Relaxed structures: Fm-3m Ag(100) on R-3m NaScO2(10-14)

5 cells of Ag(100) on 2 of NaScO2(10-14), with [031] along [1-210]; the film is strained by +0.3% and −2.2% in the plane and +1.4% along its normal. The learned potential PET-MAD placed the film on the substrate, for up to three pairs of terminations. DFT then relaxed up to 6 Å on each side of the interface, with the rest of the substrate held and the rest of the film rigid, and the same atoms of each slab alone.

The interface (Ag30Na16O32Sc16), relaxed in r2SCAN+rVV10:
94
Lattice="6.31 0 0 0 6.4756 0 0 0 43.2" pbc="T T F"
Na 1.578 2.211 7.115
Na 4.733 2.211 7.115
O 3.153 4.053 7.152
O 6.308 4.053 7.152
Sc 1.576 5.35 7.346
Sc 4.731 5.35 7.346
O 0.001 0.351 7.373
O 3.156 0.351 7.373
O 1.577 5.541 9.371
O 4.732 5.541 9.371
Sc 3.154 0.523 9.465
Sc 6.309 0.523 9.465
Na 3.154 3.714 9.502
Na 6.309 3.714 9.502
O 1.578 1.916 9.623
O 4.733 1.916 9.623
O 0 0.598 11.607
O 3.155 0.598 11.607
Sc 1.577 2.028 11.736
Sc 4.732 2.028 11.736
Na 1.577 5.265 11.736
Na 4.732 5.265 11.736
O 0 3.458 11.864
O 3.155 3.458 11.864
O 1.577 2.135 13.866
O 4.732 2.135 13.866
Na 0 0.327 13.995
Na 3.155 0.327 13.995
Sc 0 3.565 13.995
Sc 3.155 3.565 13.995
O 1.577 4.995 14.123
O 4.732 4.995 14.123
O 0 3.672 16.125
O 3.155 3.672 16.125
Na 1.577 1.864 16.253
Na 4.732 1.864 16.253
Sc 1.577 5.102 16.253
Sc 4.732 5.102 16.253
O 0 0.056 16.382
O 3.155 0.056 16.382
O 1.577 5.209 18.384
O 4.732 5.209 18.384
Sc 0 0.162 18.508
Sc 3.155 0.161 18.508
Na 0 3.395 18.516
Na 3.156 3.393 18.514
O 1.578 1.58 18.641
O 4.734 1.58 18.644
O 0 0.264 20.631
O 3.156 0.263 20.631
Sc 1.579 1.668 20.779
Sc 4.735 1.668 20.781
Na 1.582 4.936 20.761
Na 4.731 4.939 20.766
O 0 3.125 20.904
O 3.163 3.119 20.903
O 1.58 1.806 22.847
O 4.737 1.812 22.862
Sc 3.165 3.238 22.961
Sc 0.019 3.27 22.961
O 1.587 4.577 23.133
Na 3.116 6.42 23.096
Na 6.276 6.468 23.089
O 4.728 4.602 23.167
Ag 4.524 4.897 25.631
Ag 5.736 2.277 25.838
Ag 1.909 3.657 25.77
Ag 3.213 1.086 25.861
Ag 0.735 6.232 25.898
Ag 5.107 0.36 27.837
Ag 3.848 3.021 27.818
Ag 0.049 4.276 27.829
Ag 2.633 5.555 27.821
Ag 1.33 1.712 27.86
Ag 3.227 1.049 29.897
Ag 5.742 2.33 29.898
Ag 1.958 3.639 29.905
Ag 4.491 4.925 29.921
Ag 0.712 6.222 29.892
Ag 5.12 0.395 31.962
Ag 1.334 1.69 31.962
Ag 3.858 2.985 31.962
Ag 0.072 4.28 31.962
Ag 2.596 5.576 31.962
Ag 3.221 1.039 34.039
Ag 5.745 2.334 34.039
Ag 1.959 3.63 34.039
Ag 4.483 4.925 34.039
Ag 0.697 6.22 34.039
Ag 5.113 0.393 36.076
Ag 1.327 1.688 36.076
Ag 3.851 2.983 36.076
Ag 0.065 4.278 36.076
Ag 2.589 5.573 36.076

The strained slab of Fm-3m Ag(100) alone (Ag30), relaxed in r2SCAN+rVV10:
30
Lattice="6.31 0 0 0 6.4756 0 0 0 24" pbc="T T F"
Ag 3.228 1.043 6.85
Ag 5.753 2.338 6.85
Ag 1.967 3.634 6.85
Ag 4.491 4.929 6.85
Ag 0.705 6.224 6.85
Ag 5.123 0.395 8.888
Ag 1.337 1.69 8.888
Ag 3.861 2.985 8.888
Ag 0.075 4.28 8.888
Ag 2.599 5.576 8.888
Ag 3.232 1.043 10.964
Ag 5.756 2.338 10.964
Ag 1.97 3.633 10.964
Ag 4.494 4.928 10.964
Ag 0.708 6.223 10.964
Ag 5.127 0.396 13.036
Ag 1.341 1.691 13.036
Ag 3.865 2.986 13.036
Ag 0.079 4.281 13.036
Ag 2.603 5.576 13.036
Ag 3.228 1.04 15.112
Ag 5.752 2.335 15.112
Ag 1.966 3.63 15.112
Ag 4.49 4.925 15.112
Ag 0.704 6.22 15.112
Ag 5.12 0.393 17.15
Ag 1.334 1.688 17.15
Ag 3.858 2.984 17.15
Ag 0.072 4.279 17.15
Ag 2.596 5.574 17.15
